Relaxed structures from a DFT study of interstitial H near the interface of pseudomorphic Si0.75Ge0.25 on Si(001)

They can include metastable forms and reference structures, such as a clean host or a free molecule. Learned potentials proposed many of the starting structures, and made any amorphous part.

A periodic cell (Ge30HSi210, charge +1), relaxed in r2SCAN:
241
Lattice="12.174 0 0 0 12.174 0 0 0 32.9198" pbc="T T T"
Si 7.914 0.6 0.691
Si 11.562 1.854 0.696
Si 3.037 3.032 0.714
Si 6.679 4.287 0.693
Ge 10.342 5.475 0.718
Si 1.828 6.685 0.712
Si 5.468 7.926 0.71
Ge 9.12 9.135 0.717
Ge 0.627 10.309 0.694
Si 4.268 11.565 0.719
Ge 0.014 0.026 2.089
Si 3.66 1.216 2.083
Ge 7.31 2.444 2.084
Si 10.969 3.634 2.107
Si 2.408 4.851 2.063
Si 6.106 6.109 2.057
Si 9.752 7.31 2.12
Si 1.231 8.481 2.109
Si 4.858 9.739 2.089
Si 8.475 10.98 2.088
Ge 4.25 5.497 3.438
Si 7.913 6.711 3.437
Si 1.864 0.611 3.468
Si 5.471 1.799 3.461
Si 9.164 3.031 3.476
Si 0.604 4.275 3.459
Si 11.582 7.896 3.475
Si 3.041 9.136 3.466
Si 6.673 10.355 3.46
Ge 10.309 11.569 3.495
Si 6.091 0.005 4.838
Ge 8.535 4.88 4.85
Si 3.615 7.32 4.839
Si 7.3 8.52 4.787
Si 10.977 9.712 4.826
Si 2.469 10.975 4.823
Si 9.724 1.245 4.89
Ge 1.213 2.436 4.867
Ge 4.872 3.628 4.874
Si 0.008 6.079 4.853
Si 7.892 0.642 6.218
Si 10.386 5.465 6.245
Si 1.825 6.683 6.22
Ge 5.485 7.888 6.197
Ge 9.14 9.082 6.197
Ge 0.623 10.368 6.219
Si 4.265 11.616 6.198
Si 11.538 1.827 6.266
Si 3.034 3.051 6.278
Si 6.71 4.255 6.257
Si 0.004 0.029 7.636
Si 3.661 1.227 7.613
Si 7.31 2.442 7.613
Si 10.961 3.652 7.632
Si 2.433 4.879 7.618
Si 6.087 6.06 7.615
Si 9.729 7.25 7.609
Si 1.214 8.5 7.577
Ge 4.888 9.786 7.592
Ge 8.545 10.977 7.604
Si 1.838 0.633 8.98
Si 5.483 1.858 8.97
Si 9.131 3.033 8.991
Si 0.616 4.267 8.994
Si 4.268 5.455 8.974
Si 7.914 6.648 8.963
Ge 11.561 7.915 8.993
Ge 3.012 9.144 8.989
Si 6.719 10.355 8.989
Si 10.38 11.576 9.014
Si 1.256 2.454 10.35
Si 8.493 4.846 10.348
Ge 6.131 0.029 10.359
Si 9.737 1.212 10.36
Si 4.881 3.658 10.36
Si 0.029 6.077 10.376
Ge 3.662 7.272 10.399
Ge 7.329 8.504 10.36
Si 10.956 9.76 10.397
Si 2.385 10.988 10.359
Ge 11.593 1.799 11.737
Si 3.056 3.081 11.727
Si 6.694 4.26 11.743
Ge 10.327 5.508 11.728
Si 0.613 10.344 11.749
Ge 4.232 11.585 11.736
Si 7.957 0.63 11.779
Si 1.812 6.671 11.784
Si 5.515 7.864 11.769
Si 9.146 9.158 11.769
Si 3.652 1.274 13.096
Si 7.333 2.459 13.116
Si 2.45 4.866 13.145
Si 9.699 7.335 13.133
Si 1.23 8.527 13.106
Ge 4.918 9.717 13.142
Si 8.541 10.971 13.141
Si 0.015 12.128 13.147
Ge 10.959 3.659 13.169
Si 6.1 6.063 13.151
Si 1.85 0.642 14.443
Ge 5.49 1.843 14.515
Si 9.098 3.078 14.531
Si 0.648 4.251 14.516
Si 4.267 5.475 14.52
Si 7.908 6.698 14.522
Ge 11.56 7.928 14.506
Si 3.057 9.053 14.491
Si 6.746 10.357 14.543
Si 10.357 11.569 14.515
Si 2.744 11.039 15.664
Ge 9.721 1.229 15.905
Ge 1.24 2.418 15.925
Si 4.877 3.683 15.918
Si 8.51 4.886 15.906
Ge 0.008 6.057 15.928
Si 3.658 7.282 15.913
Si 7.29 8.512 15.896
Si 10.864 9.739 15.898
Si 6.127 12.168 15.905
H 1.449 10.799 16.558
Si 7.897 0.605 17.31
Si 11.553 1.829 17.306
Si 3.082 3.06 17.298
Si 6.697 4.273 17.279
Si 10.318 5.459 17.296
Si 1.852 6.686 17.296
Si 5.476 7.907 17.269
Si 9.081 9.111 17.295
Si 4.326 11.578 17.297
Si 0.299 10.256 17.507
Si 3.652 1.223 18.647
Si 7.291 2.442 18.649
Si 6.082 6.089 18.648
Si 4.864 9.72 18.644
Si 12.118 0.042 18.727
Si 10.943 3.65 18.666
Si 2.441 4.867 18.667
Si 9.726 7.292 18.652
Si 1.221 8.468 18.699
Si 8.496 10.947 18.66
Si 1.831 0.605 20.022
Si 5.473 1.824 20.019
Si 9.114 3.039 20.02
Si 0.602 4.26 20.015
Si 4.264 5.48 20.02
Si 7.901 6.695 20.018
Si 11.537 7.892 20.036
Si 3.045 9.141 20.027
Si 6.676 10.341 20.023
Si 10.294 11.56 20.058
Si 9.71 1.225 21.401
Si 1.21 2.436 21.377
Si 4.862 3.651 21.38
Si 8.51 4.867 21.378
Si 12.165 6.072 21.392
Si 3.648 7.303 21.38
Si 7.293 8.517 21.382
Si 10.943 9.73 21.391
Si 2.429 10.958 21.389
Si 6.076 12.172 21.381
Si 11.557 1.823 22.739
Si 3.035 3.045 22.739
Si 6.687 4.257 22.741
Si 10.334 5.47 22.744
Si 1.82 6.697 22.74
Si 5.47 7.912 22.744
Si 9.116 9.124 22.748
Si 0.599 10.346 22.743
Si 4.255 11.568 22.745
Si 7.892 0.605 22.754
Si 12.164 0 24.102
Si 3.642 1.22 24.102
Si 7.291 2.434 24.108
Si 10.948 3.647 24.103
Si 2.427 4.87 24.099
Si 6.078 6.083 24.101
Si 9.73 7.298 24.104
Si 1.209 8.521 24.102
Si 4.863 9.739 24.102
Si 8.512 10.953 24.107
Si 1.817 0.611 25.46
Si 5.466 1.825 25.464
Si 9.122 3.038 25.462
Si 0.601 4.262 25.46
Si 4.253 5.476 25.459
Si 7.905 6.69 25.462
Si 11.556 7.911 25.461
Si 3.036 9.132 25.459
Si 6.686 10.344 25.464
Si 10.34 11.565 25.464
Si 9.732 1.216 26.826
Si 1.211 2.437 26.821
Si 4.861 3.652 26.821
Si 8.513 4.863 26.822
Si 12.166 6.086 26.822
Si 3.645 7.304 26.816
Si 7.299 8.518 26.82
Si 10.951 9.738 26.821
Si 2.429 10.959 26.818
Si 6.077 12.172 26.821
Si 7.903 0.607 28.18
Si 11.561 1.829 28.182
Si 3.038 3.045 28.181
Si 6.686 4.256 28.181
Si 10.339 5.473 28.179
Si 1.822 6.697 28.177
Si 5.472 7.908 28.174
Si 9.124 9.131 28.18
Si 0.605 10.348 28.177
Si 4.252 11.566 28.181
Si 0.001 0.001 29.536
Si 3.647 1.22 29.542
Si 7.294 2.43 29.542
Si 10.952 3.653 29.546
Si 2.432 4.873 29.537
Si 6.075 6.083 29.537
Si 9.73 7.3 29.534
Si 1.217 8.524 29.537
Si 4.868 9.734 29.531
Si 8.516 10.958 29.54
Si 1.824 0.609 30.901
Si 5.47 1.826 30.909
Si 9.121 3.039 30.899
Si 0.612 4.265 30.899
Si 4.253 5.479 30.905
Si 7.899 6.696 30.89
Si 11.56 7.908 30.885
Si 3.05 9.125 30.896
Si 6.687 10.348 30.895
Si 10.348 11.572 30.892
Si 8.494 4.867 32.244
Si 7.274 8.515 32.248
Si 10.951 9.736 32.226
Si 2.471 10.96 32.246
Si 9.741 1.218 32.264
Si 1.218 2.438 32.26
Si 4.855 3.653 32.269
Si 0.017 6.098 32.251
Si 3.648 7.304 32.271
Si 6.084 12.171 32.264

A periodic cell (Ge30HSi210, charge +1), relaxed in r2SCAN:
241
Lattice="12.174 0 0 0 12.174 0 0 0 32.9198" pbc="T T T"
Si 7.919 0.605 0.69
Si 11.568 1.86 0.695
Si 3.042 3.039 0.713
Si 6.685 4.293 0.692
Ge 10.348 5.481 0.717
Si 1.834 6.691 0.711
Si 5.475 7.932 0.709
Ge 9.126 9.141 0.716
Ge 0.633 10.315 0.693
Si 4.274 11.571 0.717
Ge 0.018 0.031 2.088
Si 3.664 1.221 2.081
Ge 7.315 2.449 2.084
Si 10.973 3.639 2.106
Si 2.412 4.856 2.062
Si 6.11 6.114 2.056
Si 9.755 7.315 2.119
Si 1.235 8.486 2.108
Si 4.862 9.744 2.088
Si 8.479 10.984 2.088
Ge 4.255 5.501 3.438
Si 7.916 6.714 3.436
Si 1.869 0.614 3.466
Si 5.475 1.802 3.46
Si 9.168 3.034 3.475
Si 0.608 4.279 3.459
Si 11.586 7.899 3.474
Si 3.046 9.14 3.464
Si 6.677 10.357 3.459
Ge 10.313 11.572 3.494
Si 6.094 0.007 4.836
Ge 8.538 4.882 4.85
Si 3.618 7.322 4.838
Si 7.301 8.52 4.787
Si 10.979 9.714 4.825
Si 2.472 10.977 4.821
Si 9.727 1.247 4.889
Ge 1.217 2.438 4.864
Ge 4.875 3.63 4.873
Si 0.01 6.081 4.853
Si 7.895 0.642 6.217
Si 10.388 5.467 6.246
Si 1.829 6.685 6.22
Ge 5.486 7.886 6.2
Ge 9.141 9.082 6.196
Ge 0.626 10.368 6.216
Si 4.268 11.616 6.195
Si 11.543 1.827 6.262
Si 3.037 3.051 6.278
Si 6.713 4.255 6.257
Si 0.006 0.027 7.633
Si 3.663 1.226 7.611
Si 7.311 2.441 7.612
Si 10.966 3.651 7.628
Si 2.435 4.879 7.617
Si 6.087 6.055 7.617
Si 9.728 7.252 7.611
Si 1.215 8.5 7.576
Ge 4.889 9.787 7.592
Ge 8.544 10.976 7.604
Si 1.841 0.628 8.978
Si 5.484 1.853 8.97
Si 9.136 3.029 8.984
Si 0.62 4.265 8.991
Si 4.269 5.445 8.979
Si 7.911 6.651 8.966
Ge 11.562 7.915 8.992
Ge 3.013 9.145 8.989
Si 6.718 10.356 8.991
Si 10.381 11.571 9.009
Si 1.259 2.45 10.345
Si 8.5 4.843 10.337
Ge 6.124 0.026 10.366
Si 9.735 1.206 10.351
Si 4.875 3.644 10.368
Si 0.032 6.076 10.372
Ge 3.668 7.27 10.394
Ge 7.321 8.505 10.366
Si 10.958 9.76 10.398
Si 2.385 10.985 10.362
Ge 11.595 1.784 11.722
Si 3.053 3.047 11.741
Si 6.705 4.248 11.729
Ge 10.328 5.509 11.723
Ge 4.228 11.578 11.749
Si 7.958 0.626 11.775
Si 1.818 6.67 11.774
Si 5.505 7.875 11.78
Si 9.144 9.16 11.767
Si 0.612 10.343 11.753
Si 3.619 1.238 13.136
Si 7.331 2.452 13.114
Ge 10.95 3.642 13.143
Si 2.456 4.858 13.124
Si 6.125 6.057 13.124
Si 9.703 7.338 13.13
Si 1.247 8.523 13.101
Si 8.534 10.969 13.142
Si 0.014 12.131 13.15
Ge 4.888 9.715 13.17
Si 1.834 0.567 14.502
Ge 5.487 1.823 14.509
Si 9.099 3.072 14.526
Si 0.649 4.221 14.476
Si 4.3 5.444 14.475
Si 7.914 6.704 14.519
Ge 11.565 7.962 14.489
Si 3.019 9.107 14.531
Si 6.736 10.36 14.54
Si 10.357 11.559 14.506
Si 3.733 7.283 15.83
Ge 9.72 1.223 15.901
Ge 1.233 2.407 15.905
Si 4.89 3.671 15.907
Si 8.518 4.89 15.897
Ge 12.144 6.037 15.859
Si 7.315 8.527 15.893
Si 10.935 9.773 15.917
Si 2.449 10.943 15.895
Si 6.095 12.154 15.912
Si 1.972 6.385 17.063
Si 0.582 10.447 17.249
Si 7.883 0.604 17.298
Si 11.55 1.857 17.301
Si 3.096 3.014 17.277
Si 6.706 4.273 17.271
Si 10.321 5.472 17.298
Si 5.495 7.913 17.268
Si 9.122 9.145 17.275
Si 4.265 11.556 17.264
H 1.609 7.66 17.937
Si 3.675 1.198 18.646
Si 7.302 2.446 18.642
Si 6.101 6.094 18.637
Si 9.731 7.323 18.632
Si 4.875 9.742 18.628
Si 12.159 0.053 18.669
Si 10.942 3.666 18.661
Si 2.476 4.795 18.686
Si 8.512 10.961 18.651
Si 1.12 8.847 18.868
Si 1.834 0.635 20.011
Si 5.485 1.836 20.012
Si 9.12 3.051 20.016
Si 0.598 4.273 20.013
Si 4.287 5.496 20.015
Si 7.916 6.709 20.01
Si 6.691 10.352 20.012
Si 10.334 11.58 20.014
Si 11.508 7.926 20.059
Si 3.093 9.189 20.07
Si 6.092 0.011 21.373
Si 9.734 1.23 21.379
Si 1.22 2.454 21.379
Si 4.876 3.663 21.378
Si 8.521 4.882 21.372
Si 0.012 6.098 21.384
Si 3.649 7.311 21.383
Si 7.301 8.531 21.374
Si 10.935 9.775 21.404
Si 2.442 11.011 21.41
Si 7.913 0.618 22.74
Si 11.565 1.839 22.734
Si 3.047 3.063 22.737
Si 6.7 4.273 22.738
Si 10.347 5.489 22.733
Si 1.828 6.712 22.748
Si 5.48 7.925 22.738
Si 0.608 10.367 22.747
Si 9.114 9.145 22.753
Si 4.277 11.597 22.756
Si -0.001 0.019 24.104
Si 3.656 1.244 24.108
Si 7.306 2.446 24.098
Si 10.959 3.664 24.096
Si 2.437 4.883 24.102
Si 6.088 6.098 24.099
Si 9.741 7.314 24.098
Si 1.218 8.539 24.104
Si 4.872 9.753 24.099
Si 8.517 10.974 24.11
Si 1.828 0.626 25.461
Si 5.483 1.844 25.463
Si 9.133 3.053 25.456
Si 0.609 4.274 25.459
Si 4.264 5.491 25.459
Si 7.916 6.704 25.458
Si 11.565 7.925 25.46
Si 3.046 9.146 25.459
Si 6.693 10.359 25.465
Si 10.348 11.579 25.464
Si 6.085 0.013 26.821
Si 9.741 1.232 26.823
Si 1.219 2.451 26.821
Si 4.873 3.667 26.821
Si 8.522 4.877 26.818
Si 0.001 6.099 26.82
Si 3.654 7.318 26.815
Si 7.309 8.531 26.818
Si 10.959 9.752 26.82
Si 2.438 10.973 26.817
Si 7.912 0.619 28.178
Si 11.569 1.841 28.182
Si 3.048 3.057 28.179
Si 6.697 4.269 28.181
Si 10.347 5.485 28.177
Si 1.83 6.709 28.176
Si 5.482 7.92 28.172
Si 9.133 9.142 28.179
Si 0.614 10.36 28.176
Si 4.26 11.578 28.181
Si 0.008 0.011 29.535
Si 3.654 1.232 29.542
Si 7.301 2.442 29.541
Si 10.959 3.664 29.545
Si 2.44 4.884 29.536
Si 6.083 6.095 29.536
Si 9.737 7.31 29.533
Si 1.224 8.535 29.536
Si 4.876 9.745 29.529
Si 8.524 10.969 29.539
Si 1.831 0.618 30.9
Si 5.477 1.836 30.908
Si 9.128 3.048 30.899
Si 0.619 4.274 30.897
Si 4.26 5.489 30.904
Si 7.907 6.705 30.89
Si 11.568 7.916 30.883
Si 3.057 9.134 30.894
Si 6.695 10.358 30.894
Si 10.355 11.581 30.891
Si 8.499 4.875 32.243
Si 7.28 8.524 32.247
Si 10.957 9.743 32.225
Si 2.477 10.968 32.245
Si 6.09 0.005 32.263
Si 9.746 1.226 32.264
Si 1.223 2.446 32.259
Si 4.861 3.662 32.268
Si 0.023 6.105 32.25
Si 3.654 7.312 32.27

A periodic cell (Ge30HSi210, charge +1), relaxed in r2SCAN:
241
Lattice="12.174 0 0 0 12.174 0 0 0 32.9198" pbc="T T T"
Si 7.912 0.594 0.696
Si 11.56 1.849 0.701
Si 3.035 3.028 0.719
Si 6.677 4.282 0.698
Ge 10.341 5.471 0.722
Si 1.826 6.68 0.717
Si 5.467 7.921 0.714
Ge 9.118 9.13 0.721
Ge 0.626 10.305 0.699
Si 4.266 11.56 0.723
Ge 0.008 0.02 2.094
Si 3.654 1.21 2.086
Ge 7.305 2.438 2.088
Si 10.963 3.628 2.111
Si 2.402 4.845 2.067
Si 6.101 6.103 2.061
Si 9.746 7.304 2.125
Si 1.226 8.475 2.114
Si 4.852 9.733 2.093
Si 8.468 10.972 2.093
Ge 4.243 5.492 3.442
Si 7.906 6.704 3.441
Si 1.858 0.605 3.472
Si 5.464 1.792 3.465
Si 9.157 3.024 3.48
Si 0.597 4.269 3.464
Si 11.575 7.889 3.48
Si 3.035 9.13 3.47
Si 6.665 10.347 3.465
Ge 10.302 11.561 3.499
Si 3.605 7.312 4.843
Si 7.288 8.51 4.793
Si 10.967 9.704 4.831
Si 2.459 10.968 4.827
Si 6.081 12.171 4.841
Si 9.713 1.236 4.893
Ge 1.203 2.429 4.87
Ge 4.861 3.621 4.876
Ge 8.525 4.872 4.854
Si 12.171 6.071 4.858
Si 7.879 0.634 6.221
Si 1.815 6.676 6.225
Ge 5.473 7.877 6.205
Ge 9.128 9.073 6.202
Ge 0.612 10.36 6.223
Si 4.254 11.608 6.202
Si 11.527 1.817 6.267
Si 3.024 3.043 6.282
Si 6.698 4.248 6.259
Si 10.374 5.457 6.25
Si 12.163 0.02 7.64
Si 3.647 1.218 7.617
Si 7.291 2.434 7.614
Si 10.947 3.64 7.633
Si 2.422 4.87 7.622
Si 6.072 6.046 7.624
Si 9.712 7.241 7.616
Si 1.2 8.491 7.581
Ge 4.874 9.778 7.597
Ge 8.528 10.968 7.608
Si 1.823 0.623 8.985
Si 5.466 1.849 8.975
Si 9.111 3.027 8.988
Si 0.603 4.253 8.991
Si 4.254 5.439 8.986
Si 7.895 6.641 8.974
Ge 11.545 7.906 8.995
Ge 2.998 9.134 8.993
Si 6.702 10.347 8.996
Si 10.363 11.568 9.016
Ge 6.11 0.021 10.366
Si 9.71 1.206 10.353
Si 1.244 2.445 10.355
Si 4.858 3.638 10.378
Si 8.476 4.836 10.352
Si 0.008 6.059 10.368
Ge 3.651 7.263 10.402
Ge 7.305 8.497 10.372
Si 10.937 9.752 10.399
Si 2.366 10.976 10.362
Ge 11.564 1.804 11.72
Ge 10.31 5.499 11.73
Ge 4.212 11.571 11.743
Si 7.936 0.623 11.781
Si 3.037 3.049 11.756
Si 6.677 4.251 11.75
Si 1.795 6.644 11.767
Si 5.491 7.865 11.789
Si 9.126 9.151 11.774
Si 0.592 10.333 11.751
Si 3.614 1.228 13.132
Si 7.316 2.449 13.123
Si 2.44 4.856 13.149
Si 9.683 7.325 13.133
Si 1.199 8.49 13.083
Si 8.513 10.964 13.144
Si 12.137 12.131 13.123
Ge 10.947 3.653 13.173
Si 6.087 6.057 13.156
Ge 4.874 9.716 13.167
Si 1.776 0.619 14.457
Ge 5.465 1.84 14.524
Si 9.086 3.071 14.537
Si 0.64 4.252 14.52
Si 4.258 5.474 14.524
Si 7.897 6.691 14.525
Ge 11.537 7.926 14.504
Si 3.005 9.032 14.485
Si 6.724 10.339 14.55
Si 10.332 11.551 14.513
Si 2.113 10.831 15.667
Si 6.161 0.004 15.9
Ge 9.737 1.227 15.906
Ge 1.227 2.42 15.93
Si 4.878 3.687 15.925
Si 8.511 4.885 15.91
Ge 0.009 6.062 15.929
Si 3.645 7.281 15.918
Si 7.305 8.509 15.903
Si 10.896 9.749 15.908
H 3.338 11.231 16.596
Si 7.924 0.609 17.325
Si 11.559 1.834 17.322
Si 3.083 3.06 17.297
Si 6.701 4.276 17.285
Si 10.322 5.462 17.299
Si 1.851 6.687 17.309
Si 5.481 7.909 17.262
Si 9.106 9.116 17.289
Si 0.525 10.326 17.303
Si 4.564 11.657 17.512
Si 0 0.008 18.661
Si 3.67 1.277 18.715
Si 7.309 2.451 18.658
Si 10.95 3.657 18.671
Si 2.445 4.865 18.672
Si 6.089 6.095 18.652
Si 9.741 7.3 18.653
Si 1.226 8.515 18.651
Si 4.913 9.685 18.709
Si 8.528 10.944 18.664
Si 1.829 0.602 20.028
Si 9.131 3.043 20.03
Si 0.61 4.262 20.021
Si 4.271 5.483 20.023
Si 7.916 6.698 20.018
Si 11.57 7.91 20.014
Si 3.037 9.138 20.028
Si 10.354 11.558 20.026
Si 5.513 1.851 20.059
Si 6.731 10.339 20.059
Si 6.098 0 21.398
Si 9.741 1.213 21.384
Si 1.218 2.436 21.381
Si 4.879 3.672 21.405
Si 8.523 4.873 21.383
Si 0.006 6.088 21.382
Si 3.654 7.306 21.383
Si 7.322 8.507 21.406
Si 10.964 9.732 21.383
Si 2.443 10.96 21.394
Si 11.568 1.824 22.743
Si 3.045 3.045 22.744
Si 10.352 5.479 22.741
Si 1.828 6.697 22.744
Si 5.479 7.913 22.748
Si 0.611 10.346 22.746
Si 7.924 0.605 22.754
Si 6.708 4.268 22.758
Si 9.146 9.126 22.756
Si 4.268 11.568 22.751
Si 0.002 0 24.105
Si 3.654 1.221 24.106
Si 7.31 2.434 24.109
Si 10.959 3.652 24.102
Si 2.435 4.87 24.104
Si 6.09 6.091 24.113
Si 9.748 7.298 24.111
Si 1.221 8.521 24.107
Si 4.874 9.739 24.107
Si 8.529 10.953 24.112
Si 1.827 0.61 25.464
Si 5.481 1.825 25.464
Si 9.136 3.041 25.466
Si 0.61 4.262 25.464
Si 4.261 5.476 25.465
Si 7.919 6.695 25.469
Si 11.571 7.911 25.469
Si 3.046 9.131 25.464
Si 6.7 10.345 25.467
Si 10.353 11.565 25.47
Si 9.742 1.217 26.829
Si 1.218 2.436 26.824
Si 4.87 3.649 26.823
Si 8.521 4.865 26.826
Si 0.001 6.084 26.828
Si 3.652 7.303 26.821
Si 7.309 8.52 26.827
Si 10.96 9.737 26.827
Si 2.436 10.958 26.823
Si 6.086 12.172 26.824
Si 7.911 0.607 28.183
Si 11.569 1.828 28.187
Si 3.046 3.043 28.183
Si 6.693 4.255 28.184
Si 10.346 5.472 28.184
Si 1.829 6.695 28.183
Si 5.479 7.907 28.178
Si 9.132 9.131 28.186
Si 0.613 10.347 28.183
Si 4.26 11.564 28.184
Si 0.005 -0.001 29.541
Si 3.651 1.218 29.546
Si 7.298 2.429 29.546
Si 2.437 4.87 29.541
Si 6.079 6.081 29.541
Si 9.733 7.298 29.539
Si 1.221 8.521 29.542
Si 4.872 9.732 29.535
Si 8.521 10.957 29.545
Si 10.956 3.651 29.551
Si 1.827 0.606 30.905
Si 5.473 1.823 30.912
Si 9.123 3.036 30.904
Si 0.615 4.261 30.903
Si 4.256 5.476 30.909
Si 7.902 6.693 30.895
Si 11.563 7.905 30.89
Si 3.053 9.122 30.9
Si 6.69 10.346 30.899
Si 10.351 11.57 30.898
Si 8.493 4.862 32.248
Si 10.951 9.732 32.231
Si 9.74 1.214 32.269
Si 1.217 2.433 32.264
Si 4.854 3.649 32.273
Si 0.016 6.093 32.256
Si 3.647 7.3 32.276
Si 7.273 8.511 32.252
Si 2.47 10.956 32.251
Si 6.083 12.166 32.268
